Relaxed structures from a DFT study of these cases:
- an O vacancy near the interface of amorphous HfO2 on amorphous In3GaZn2O8
- an O vacancy with added F near the interface of amorphous HfO2 on amorphous In3GaZn2O8

They can include metastable forms and reference structures, such as a clean host or a free molecule. Learned potentials proposed many of the starting structures, and made any amorphous part.

A periodic cell (FGa10Hf40In30O159Zn20, net moment 1 μB), relaxed in r2SCAN:
260
Lattice="11 0 0 0 11 0 0 0 26.6804" pbc="T T T"
O 4.328 5.715 0.324
In 1.723 9.245 0.282
O 5.066 10.98 0.507
Ga 0.829 4.069 0.745
O 3.472 8.239 0.723
O 10.496 5.374 0.895
In 9.615 1.818 0.952
Zn 5.055 1.855 1.067
O 0.409 7.756 1.121
O 6.976 5.28 1.429
Zn 6.901 7.38 1.427
O 7.421 9.631 1.474
O 8.851 7.322 1.572
In 9.621 9.369 1.806
O 0.553 2.601 1.898
O 0.707 10.181 1.921
O 1.926 5.018 2.012
In 4.848 9.487 1.969
In 1.844 0.941 2.054
In 3.655 6.473 2.113
Zn 7.226 0.383 2.295
In 8.866 5.25 2.32
O 3.548 2.154 2.388
Ga 0.732 6.442 2.414
O 9.237 0.385 2.48
O 6.382 2.232 2.524
Zn 5.919 4.091 2.483
O 9.109 3.183 2.739
O 5.381 7.586 2.759
O 3.133 10.397 2.962
Zn 3.009 3.765 3.329
O 2.122 7.311 3.307
O 4.576 4.994 3.484
O 5.799 10.67 3.545
O 10.51 5.864 3.665
Zn 4.3 0.88 3.776
In 1.564 9.222 3.763
O 10.282 9.057 3.899
Zn 7.747 2.397 3.952
In 10.955 3.411 3.958
O 0.7 1.283 4.218
O 7.878 5.608 4.217
In 9.976 0.105 4.525
In 5.767 6.56 4.66
In 9.247 7.352 4.683
O 8.027 0.665 4.942
O 1.84 3.821 4.865
O 7.281 8.059 4.917
In 6.657 9.921 5.335
O 3.54 1.406 5.417
O 7.033 3.069 5.65
O 9.763 3.642 5.641
O 3.868 6.874 5.747
Ga 8.061 4.634 5.83
O 1.882 9.164 5.83
In 1.562 1.414 6.174
In 2.61 5.232 6.218
O 6.292 5.458 6.349
O 4.751 9.715 6.359
O 10.743 0.102 6.524
O 9.886 7.995 6.556
Ga 3.412 8.431 6.59
Ga 4.258 0.448 6.817
Zn 5.47 3.563 6.824
In 7.636 1.429 6.938
Zn 0.321 9.218 6.97
O 7.486 10.355 7.216
O 5.572 1.56 7.419
O 8.785 5.362 7.414
O 0.968 5.565 7.405
O 3.79 4.155 7.501
In 10.521 4.011 7.658
O 2.725 0.44 7.815
O 0.842 2.345 7.943
Ga 9.1 7.11 7.915
O 9.062 2.322 8.102
Zn 6.444 6.027 8.145
O 2.978 8.117 8.416
In 10.341 0.59 8.56
O 6.355 4.05 8.778
O 7.51 7.585 8.754
O 0.554 9.747 8.89
Zn 1.329 6.641 8.954
In 7.039 9.715 9.106
O 10.346 7.029 9.275
Zn 5.397 1.298 9.408
Zn 2.117 2.087 9.38
In 2.661 10.028 9.394
In 4.365 4.436 9.533
O 4.892 10.381 9.616
O 7.266 1.133 9.724
O 9.097 10.011 9.74
In 8.004 3.319 9.762
O 10.018 4.253 9.803
O 5.319 6.394 9.774
O 4.006 2.452 9.936
O 2.664 5.592 10.116
Ga 10.538 8.776 10.272
In 3.659 7.413 10.447
O 10.417 1.203 10.527
O 2.308 0.535 10.747
O 1.288 7.783 10.721
Ga 9.767 5.92 10.782
In 6.981 7.099 11.03
O 6.614 9.142 11.146
O 1.631 3.005 11.177
O 7.971 5.272 11.161
In 8.527 0.53 11.261
O 9.152 7.665 11.367
In 10.587 3.029 11.593
O 3.467 9.114 11.59
Ga 5.088 10.117 11.592
O 8.451 2.69 11.798
Zn 0.768 0.38 11.853
In 3.565 1.965 11.973
In 1.99 4.866 12.005
O 10.926 9.639 12.067
O 4.023 4.101 12.156
O 10.832 5.225 12.185
O 5.425 0.892 12.252
O 5.469 6.84 12.554
In 1.531 8.293 12.737
Zn 8.114 4.287 12.856
In 9.258 8.788 13.139
O 8.125 10.688 13.075
O 10.817 1.509 13.151
Ga 4.583 5.424 13.249
O 2.716 6.478 13.299
O 2.603 1.005 13.585
F 6.31 4.225 13.708
O 5.184 9.858 13.667
O 1.229 3.94 13.932
O 10.851 7.474 13.851
Zn 5.919 8.075 13.992
O 7.793 7.815 14.145
Hf 6.367 0.413 14.207
O 9.127 4.662 14.414
Hf 10.997 5.576 14.4
Zn 3.376 10.384 14.362
Zn 9.76 0.735 14.668
Hf 1.174 2.063 14.683
O 2.268 8.763 14.697
O 5.232 1.981 15.057
O 4.355 5.326 15.079
O 8.067 0.464 15.414
O 0.459 10.966 15.394
Hf 3.137 7.036 15.455
O 10.414 2.479 15.637
Zn 8.296 6.728 15.579
O 4.923 7.996 15.681
Hf 5.766 3.919 15.791
O 1.498 5.897 15.881
O 2.467 2.419 16.219
O 5.821 10.783 16.16
O 10.006 5.962 16.261
O 3.092 10.752 16.303
O 7.462 2.829 16.357
Hf 9.219 3.889 16.438
O 6.955 5.448 16.363
Hf 1.335 9.766 16.68
Hf 4.334 1.229 16.836
O 7.633 7.942 17.075
Hf 5.814 8.958 17.216
Hf 7.783 0.944 17.33
O 4.681 3.435 17.342
O 2.506 7.859 17.321
O 10.793 8.302 17.377
O 0.116 4.121 17.604
Hf 0.629 6.424 17.682
O 9.476 10.7 17.668
Hf 1.99 3.331 17.916
O 9.228 2.103 18.242
O 8.612 4.67 18.221
O 5.932 1.295 18.305
Hf 7.07 6.044 18.347
Hf 9.036 8.823 18.345
O 5.295 7.404 18.427
O 4.489 9.921 18.529
O 7.221 10.053 18.519
O 1.278 10.685 18.476
O 3.359 1.901 18.66
O 2.179 5.188 18.724
O 0.884 2.142 19.124
Hf 10.472 0.574 19.244
O 5.967 4.835 19.339
Hf 10.037 3.69 19.444
Hf 3.594 8.166 19.382
Hf 5.239 3.014 19.458
O 10.668 5.879 19.51
O 8.337 7.2 19.5
O 1.476 7.726 19.747
O 10.004 9.498 20.003
Hf 5.896 10.715 20.046
Hf 2.497 0.686 20.086
O 6.826 2.449 20.505
O 4.511 1.052 20.722
O 9.815 1.95 20.709
O 8.699 4.509 20.73
Hf 1.52 5.786 20.654
O 3.618 6.59 20.658
O 2.713 9.72 20.732
O 5.082 9.052 20.913
O 0.632 0.19 21.007
O 0.478 3.998 21.038
O 4.274 3.697 21.135
Hf 9.286 6.351 21.156
Hf 0.698 9.082 21.202
O 7.334 10.665 21.387
O 2.291 1.932 21.712
O 0.096 6.982 21.887
Hf 7.491 3.485 22.01
Hf 0.308 2.144 22.096
O 8.024 7.615 22.099
Hf 4.393 5.501 22.22
O 6.405 5.199 22.386
O 2.255 5.639 22.539
Hf 3.905 9.133 22.601
Hf 4.143 2.152 22.656
Hf 8.204 9.53 22.672
O 1.962 8.564 22.82
O 10.22 9.398 22.797
O 4.181 0.035 23.111
O 8.848 5.357 23.082
O 6.184 2.355 23.246
O 8.901 2.604 23.277
O 4.805 7.362 23.27
O 4.029 4.053 23.616
O 0.597 0.67 23.729
O 0.441 3.249 23.814
Hf 7.252 6.586 23.813
Hf 1.347 6.868 23.838
O 7.267 8.648 24.265
O 8.615 10.918 24.253
Hf 9.727 4.195 24.548
O 3.213 1.841 24.56
Hf 7.516 1.695 24.684
Hf 10.505 10.238 24.702
O 6.127 0.18 24.916
O 10.925 5.902 24.898
O 3.754 9.189 24.851
O 5.75 5.779 25
O 2.8 6.295 25.047
O 0.587 8.494 25.242
Hf 4.118 0.112 25.265
Hf 1.173 1.877 25.284
O 8.037 3.505 25.484
O 8.399 6.26 25.491
Hf 3.858 4.29 25.592
Hf 4.481 7.367 25.601
Hf 7.273 9.883 26.084
O 10.839 0.547 26.209
O 10.592 3.102 26.186
O 9.284 9.137 26.212
O 5.296 3.113 26.324
O 2.159 3.508 26.277
Zn 6.748 4.667 26.309
Hf 10.027 7.104 26.354
O 2.379 0.3 26.499
O 7.92 0.952 26.637
O 6.045 8.267 26.552

A periodic cell (FGa10Hf40In30O159Zn20, charge +1), relaxed in r2SCAN:
260
Lattice="11 0 0 0 11 0 0 0 26.6804" pbc="T T T"
O 4.335 5.729 0.331
In 1.719 9.251 0.275
O 5.062 10.998 0.523
Ga 0.836 4.075 0.746
O 3.466 8.251 0.735
O 10.509 5.389 0.913
In 9.624 1.825 0.952
Zn 5.055 1.872 1.066
O 0.399 7.779 1.134
O 6.983 5.293 1.435
Zn 6.904 7.391 1.431
O 7.425 9.636 1.482
O 8.853 7.332 1.601
In 9.624 9.381 1.803
O 0.569 2.609 1.915
O 0.71 10.196 1.931
In 1.866 0.945 2.014
O 1.931 5.029 2.01
In 4.852 9.494 1.966
In 3.652 6.489 2.112
Zn 7.219 0.407 2.25
In 8.871 5.254 2.324
O 3.555 2.16 2.398
Ga 0.727 6.447 2.409
O 9.236 0.397 2.485
O 6.391 2.253 2.522
Zn 5.912 4.106 2.466
O 9.121 3.19 2.752
O 5.378 7.596 2.771
O 3.133 10.404 2.965
Zn 3.01 3.779 3.313
O 2.115 7.315 3.311
O 4.58 5.005 3.484
O 5.801 10.691 3.539
O 10.511 5.881 3.671
In 1.564 9.227 3.749
Zn 4.287 0.88 3.786
O 10.284 9.075 3.905
Zn 7.745 2.398 3.95
In 10.967 3.41 3.961
O 0.689 1.29 4.242
O 7.886 5.618 4.224
In 9.967 0.118 4.522
In 5.768 6.566 4.658
In 9.244 7.361 4.667
O 1.845 3.853 4.844
O 8.025 0.671 4.948
O 7.282 8.072 4.908
In 6.65 9.931 5.319
O 3.525 1.394 5.43
O 9.775 3.644 5.639
O 7.042 3.071 5.653
O 3.861 6.88 5.745
Ga 8.069 4.634 5.827
O 1.874 9.175 5.819
In 1.553 1.362 6.188
In 2.612 5.235 6.215
O 6.295 5.463 6.34
O 4.746 9.714 6.344
O 10.723 0.085 6.525
O 9.887 7.979 6.543
Ga 3.402 8.436 6.589
Ga 4.254 0.44 6.83
Zn 5.476 3.565 6.823
In 7.631 1.427 6.946
Zn 0.314 9.205 6.967
O 7.471 10.354 7.203
O 5.567 1.561 7.411
O 8.788 5.353 7.413
O 0.978 5.559 7.41
O 3.798 4.165 7.493
In 10.529 4.006 7.657
O 2.718 0.406 7.818
O 0.843 2.332 7.933
Ga 9.104 7.102 7.909
O 9.068 2.316 8.092
Zn 6.442 6.025 8.138
O 2.977 8.109 8.412
In 10.335 0.581 8.563
O 7.513 7.582 8.74
O 6.356 4.043 8.769
O 0.547 9.741 8.88
Zn 1.348 6.654 8.953
In 7.034 9.71 9.094
O 10.354 7.026 9.263
Zn 5.399 1.303 9.411
Zn 2.106 2.074 9.382
In 2.656 10.002 9.416
In 4.363 4.434 9.531
O 4.901 10.386 9.595
O 7.27 1.138 9.708
O 9.09 10.013 9.724
In 8.008 3.32 9.755
O 10.017 4.248 9.793
O 5.323 6.388 9.757
O 3.997 2.45 9.922
O 2.668 5.597 10.118
Ga 10.531 8.774 10.265
O 10.412 1.203 10.524
In 3.682 7.392 10.493
O 2.296 0.533 10.739
O 1.289 7.798 10.714
Ga 9.768 5.918 10.77
In 6.982 7.095 11.026
O 7.97 5.271 11.149
O 6.608 9.134 11.128
O 1.624 3.005 11.165
In 8.523 0.532 11.257
O 9.15 7.666 11.348
In 10.583 3.027 11.599
O 3.465 9.13 11.554
Ga 5.092 10.124 11.579
O 8.445 2.691 11.787
Zn 0.764 0.38 11.862
In 3.56 1.965 11.966
In 1.983 4.859 12.004
O 4.022 4.1 12.14
O 10.909 9.64 12.057
O 5.422 0.897 12.23
O 10.826 5.225 12.172
O 5.416 6.856 12.508
In 1.506 8.289 12.736
Zn 8.111 4.288 12.85
In 9.238 8.783 13.128
O 8.105 10.676 13.058
O 10.804 1.508 13.15
Ga 4.577 5.422 13.24
O 2.701 6.479 13.279
O 2.592 1.005 13.571
O 5.174 9.863 13.647
F 6.303 4.253 13.693
O 10.828 7.474 13.842
O 1.218 3.937 13.92
Zn 5.897 8.075 13.972
O 7.766 7.768 14.092
Hf 6.359 0.416 14.204
O 9.124 4.654 14.405
Hf 10.986 5.576 14.396
Zn 3.368 10.387 14.359
Zn 9.759 0.739 14.682
Hf 1.169 2.061 14.685
O 2.262 8.763 14.677
O 5.224 1.986 15.043
O 4.347 5.332 15.066
O 8.06 0.455 15.404
Hf 3.127 7.043 15.449
O 0.459 10.97 15.389
O 10.412 2.482 15.639
Zn 8.28 6.733 15.569
O 4.916 8.001 15.666
Hf 5.76 3.922 15.783
O 1.487 5.901 15.87
O 5.809 10.787 16.148
O 2.463 2.426 16.215
O 7.455 2.826 16.343
O 9.992 5.964 16.251
O 3.084 10.755 16.297
Hf 9.21 3.892 16.438
O 6.95 5.447 16.359
Hf 1.328 9.77 16.686
Hf 4.327 1.235 16.831
O 7.628 7.95 17.059
Hf 5.805 8.961 17.208
Hf 7.777 0.946 17.325
O 4.683 3.438 17.335
O 2.496 7.866 17.308
O 10.786 8.305 17.374
O 0.106 4.128 17.602
Hf 0.617 6.425 17.675
O 9.471 10.705 17.665
Hf 1.979 3.336 17.914
O 9.218 2.107 18.24
O 8.603 4.673 18.221
O 5.927 1.298 18.3
Hf 7.059 6.046 18.344
Hf 9.028 8.828 18.341
O 5.287 7.407 18.417
O 4.483 9.924 18.525
O 7.213 10.056 18.511
O 1.271 10.692 18.476
O 3.353 1.909 18.657
O 2.17 5.193 18.72
O 0.875 2.148 19.124
Hf 10.463 0.58 19.244
O 5.962 4.838 19.341
Hf 10.028 3.696 19.444
Hf 3.593 8.171 19.385
Hf 5.235 3.017 19.455
O 10.661 5.887 19.51
O 8.326 7.206 19.496
O 1.475 7.734 19.747
O 10 9.502 20
Hf 5.89 10.718 20.042
Hf 2.491 0.693 20.085
O 6.819 2.448 20.506
O 4.505 1.054 20.721
O 9.807 1.958 20.71
O 8.695 4.518 20.738
Hf 1.515 5.794 20.652
O 3.614 6.591 20.658
O 2.706 9.728 20.735
O 5.073 9.053 20.91
O 0.625 0.199 21.007
O 0.473 4.004 21.038
O 4.275 3.699 21.139
Hf 9.279 6.362 21.152
Hf 0.693 9.088 21.201
O 7.325 10.666 21.387
O 2.288 1.936 21.714
O 0.09 6.99 21.887
Hf 7.484 3.487 22.007
Hf 0.305 2.153 22.09
O 8.018 7.625 22.103
Hf 4.39 5.503 22.218
O 6.403 5.205 22.391
O 2.251 5.645 22.54
Hf 3.898 9.14 22.599
Hf 4.14 2.156 22.656
Hf 8.195 9.539 22.678
O 1.955 8.571 22.824
O 10.211 9.409 22.801
O 4.188 0.038 23.117
O 8.849 5.371 23.092
O 6.182 2.36 23.258
O 8.892 2.614 23.285
O 4.796 7.372 23.276
O 4.026 4.058 23.621
O 0.595 0.675 23.731
O 0.435 3.253 23.818
Hf 7.252 6.59 23.813
Hf 1.345 6.873 23.835
O 7.263 8.652 24.277
O 8.608 10.925 24.269
Hf 9.724 4.203 24.548
O 3.208 1.84 24.563
Hf 7.512 1.708 24.693
Hf 10.503 10.248 24.7
O 6.126 0.189 24.932
O 10.924 5.91 24.907
O 3.741 9.199 24.862
O 5.749 5.791 25.003
O 2.797 6.303 25.057
O 0.582 8.502 25.248
Hf 4.12 0.119 25.267
Hf 1.172 1.89 25.277
O 8.047 3.509 25.505
O 8.394 6.27 25.507
Hf 3.861 4.305 25.594
Hf 4.479 7.378 25.598
Hf 7.276 9.885 26.086
O 10.842 0.559 26.214
O 10.599 3.118 26.2
O 9.286 9.145 26.225
O 5.301 3.132 26.333
O 2.169 3.509 26.287
Zn 6.757 4.688 26.308
Hf 10.027 7.111 26.357
O 2.382 0.308 26.517
O 6.032 8.285 26.571
O 7.916 0.959 26.661

A periodic cell (FGa10Hf40In30O159Zn20, charge +1), relaxed in r2SCAN:
260
Lattice="11 0 0 0 11 0 0 0 26.6804" pbc="T T T"
O 4.364 5.715 0.338
In 1.734 9.244 0.282
O 5.081 10.98 0.517
Ga 0.842 4.07 0.74
O 3.478 8.239 0.738
O 10.515 5.38 0.912
In 9.628 1.82 0.953
Zn 5.074 1.854 1.07
O 0.411 7.77 1.13
O 6.997 5.28 1.431
Zn 6.913 7.379 1.436
O 7.441 9.635 1.483
O 8.861 7.324 1.587
In 9.635 9.373 1.809
O 0.574 2.604 1.903
O 0.721 10.185 1.932
In 1.867 0.939 2.029
O 1.941 5.019 2.005
In 4.859 9.483 1.967
In 3.665 6.475 2.114
Zn 7.238 0.396 2.279
In 8.881 5.25 2.329
O 3.563 2.152 2.389
Ga 0.741 6.44 2.405
O 9.252 0.39 2.483
O 6.4 2.242 2.531
Zn 5.929 4.096 2.473
O 9.127 3.182 2.745
O 5.389 7.585 2.765
O 3.143 10.396 2.963
Zn 3.026 3.766 3.316
O 2.129 7.303 3.31
O 4.592 4.994 3.485
O 5.809 10.678 3.532
O 10.523 5.883 3.665
Zn 4.305 0.874 3.778
In 1.579 9.215 3.755
In 10.979 3.411 3.943
O 10.298 9.068 3.905
Zn 7.76 2.399 3.964
O 0.705 1.29 4.218
O 7.896 5.611 4.219
In 9.982 0.114 4.522
In 5.786 6.565 4.654
In 9.262 7.354 4.679
O 1.856 3.848 4.843
O 8.039 0.668 4.944
O 7.302 8.071 4.87
In 6.658 9.92 5.311
O 3.554 1.405 5.415
O 9.803 3.682 5.618
O 7.07 3.067 5.666
O 3.886 6.892 5.737
Ga 8.083 4.638 5.831
O 1.893 9.151 5.814
In 1.582 1.401 6.159
In 2.621 5.263 6.192
O 6.316 5.476 6.338
O 4.754 9.721 6.336
O 10.772 0.08 6.502
O 9.906 7.975 6.549
Ga 3.422 8.438 6.605
Ga 4.265 0.446 6.83
Zn 5.488 3.568 6.804
In 7.622 1.392 6.968
Zn 0.344 9.188 6.965
O 7.486 10.318 7.179
O 5.564 1.576 7.411
O 8.811 5.361 7.411
O 1.011 5.605 7.415
O 3.807 4.182 7.457
In 10.572 4.049 7.623
O 2.716 0.425 7.793
O 0.877 2.381 7.892
Ga 9.121 7.115 7.929
O 9.12 2.32 8.021
Zn 6.455 6.073 8.13
O 2.994 8.117 8.424
In 10.383 0.573 8.519
O 6.365 4.066 8.723
O 7.528 7.598 8.739
O 0.577 9.724 8.871
Zn 1.366 6.686 8.981
In 7.025 9.704 9.085
Zn 2.143 2.111 9.335
O 10.356 7.025 9.293
Zn 5.41 1.335 9.446
In 2.676 10.027 9.407
In 4.376 4.495 9.476
O 7.296 1.069 9.566
In 8.049 3.335 9.6
O 4.901 10.404 9.561
O 9.113 9.987 9.684
O 10.005 4.308 9.772
O 5.348 6.421 9.752
O 4.018 2.527 9.913
O 2.706 5.64 10.14
Ga 10.547 8.768 10.262
O 10.47 1.204 10.455
In 3.722 7.438 10.553
O 2.316 0.602 10.686
Ga 9.693 5.92 10.82
O 1.276 7.78 10.763
O 1.629 3.062 11.126
In 6.939 7.113 11.139
O 6.581 9.168 11.146
In 8.557 0.514 11.157
O 7.883 5.253 11.226
O 9.116 7.666 11.357
In 10.575 3.048 11.516
O 3.411 9.228 11.532
O 8.476 2.647 11.553
Ga 5.068 10.21 11.57
Zn 0.797 0.41 11.828
In 3.545 2.017 11.952
In 1.993 4.883 11.985
O 10.895 9.683 12.029
O 5.434 1.007 12.075
O 4.05 4.149 12.244
O 10.785 5.222 12.209
O 5.09 7.046 12.409
Zn 7.458 3.876 12.606
In 1.479 8.379 12.757
O 8.205 10.777 13.032
O 10.793 1.569 13.071
In 9.185 8.83 13.114
Ga 4.498 5.554 13.302
O 2.483 6.486 13.393
O 2.491 1.023 13.502
O 5.137 10.095 13.614
F 6.378 5.169 13.784
Zn 5.754 8.299 13.848
O 1.253 3.972 13.933
O 10.766 7.577 13.867
O 7.587 7.788 13.876
O 6.865 2.735 13.984
Hf 6.398 0.743 14.178
Hf 0.104 5.668 14.317
Zn 3.361 10.491 14.364
Zn 9.657 0.776 14.494
Hf 1.115 2.089 14.657
O 2.23 8.803 14.728
O 4.849 1.863 15.096
O 4.207 5.305 15.117
O 9.376 5.29 15.179
Zn 7.844 6.619 15.319
O 0.384 0.026 15.364
O 8.054 0.42 15.41
O 10.278 2.531 15.472
Hf 3.087 7.055 15.49
Hf 5.745 3.76 15.579
O 4.875 8.038 15.605
O 1.287 6.075 15.951
O 5.867 10.856 16.237
O 2.32 2.384 16.254
O 3.032 10.732 16.312
O 6.849 5.309 16.375
Hf 9.089 3.727 16.526
O 7.322 2.72 16.55
Hf 1.261 9.83 16.614
Hf 4.298 1.184 16.923
O 7.613 7.888 16.959
Hf 5.794 8.969 17.161
Hf 7.713 0.836 17.323
O 4.726 3.325 17.278
O 10.75 8.203 17.345
O 2.555 7.822 17.385
O 0.082 4.194 17.556
O 9.445 10.665 17.688
Hf 1.933 3.331 17.918
Hf 0.838 6.557 17.91
O 9.243 2.119 18.19
O 8.683 4.788 18.182
Hf 7.018 6.026 18.295
Hf 8.995 8.76 18.319
O 5.902 1.222 18.415
O 5.3 7.41 18.398
O 4.471 9.914 18.51
O 7.194 9.959 18.518
O 1.227 10.708 18.452
O 3.314 1.941 18.715
O 2.219 5.16 18.797
O 0.822 2.168 19.12
Hf 10.441 0.569 19.23
O 5.956 4.825 19.327
Hf 5.222 3.01 19.428
Hf 10.053 3.708 19.439
Hf 3.643 8.162 19.415
O 8.296 7.183 19.479
O 10.695 5.892 19.561
O 1.494 7.679 19.723
O 10.014 9.418 19.974
Hf 5.878 10.711 20.043
Hf 2.466 0.687 20.108
O 6.8 2.453 20.51
O 4.475 1.018 20.748
O 9.781 1.96 20.695
O 8.692 4.515 20.708
Hf 1.53 5.741 20.748
O 3.614 6.589 20.712
O 2.676 9.71 20.726
O 5.052 9.03 20.908
O 0.587 0.182 21.003
O 4.269 3.689 21.144
O 0.471 3.982 21.06
Hf 9.274 6.359 21.143
Hf 0.673 9.072 21.208
O 7.331 10.653 21.373
O 2.259 1.917 21.733
O 0.107 6.972 21.905
Hf 7.497 3.47 21.994
Hf 0.261 2.122 22.108
O 8.019 7.62 22.099
Hf 4.416 5.478 22.241
O 6.423 5.194 22.387
O 2.266 5.617 22.607
Hf 3.892 9.119 22.613
Hf 4.138 2.138 22.651
Hf 8.194 9.532 22.676
O 1.953 8.558 22.828
O 10.213 9.4 22.795
O 4.189 0.015 23.124
O 8.87 5.366 23.075
O 6.191 2.345 23.246
O 8.922 2.594 23.267
O 4.805 7.363 23.291
O 4.047 4.036 23.637
O 0.586 0.664 23.731
O 0.445 3.243 23.82
Hf 7.267 6.582 23.814
Hf 1.354 6.875 23.876
O 7.27 8.643 24.277
O 8.614 10.916 24.26
Hf 9.735 4.197 24.542
O 3.208 1.82 24.558
Hf 7.519 1.697 24.683
Hf 10.501 10.237 24.709
O 6.132 0.181 24.926
O 10.932 5.899 24.919
O 3.74 9.183 24.869
O 5.761 5.779 24.999
O 2.803 6.301 25.094
Hf 4.125 0.107 25.269
Hf 1.179 1.879 25.277
O 0.588 8.496 25.252
O 8.044 3.507 25.472
O 8.406 6.257 25.498
Hf 3.872 4.295 25.607
Hf 4.496 7.368 25.605
Hf 7.279 9.885 26.093
O 10.849 0.547 26.214
O 10.599 3.11 26.194
O 9.289 9.138 26.222
O 5.309 3.115 26.335
O 2.174 3.499 26.281
Zn 6.763 4.672 26.308
Hf 10.028 7.104 26.366
O 2.39 0.298 26.519
O 7.925 0.959 26.649
O 6.045 8.278 26.575
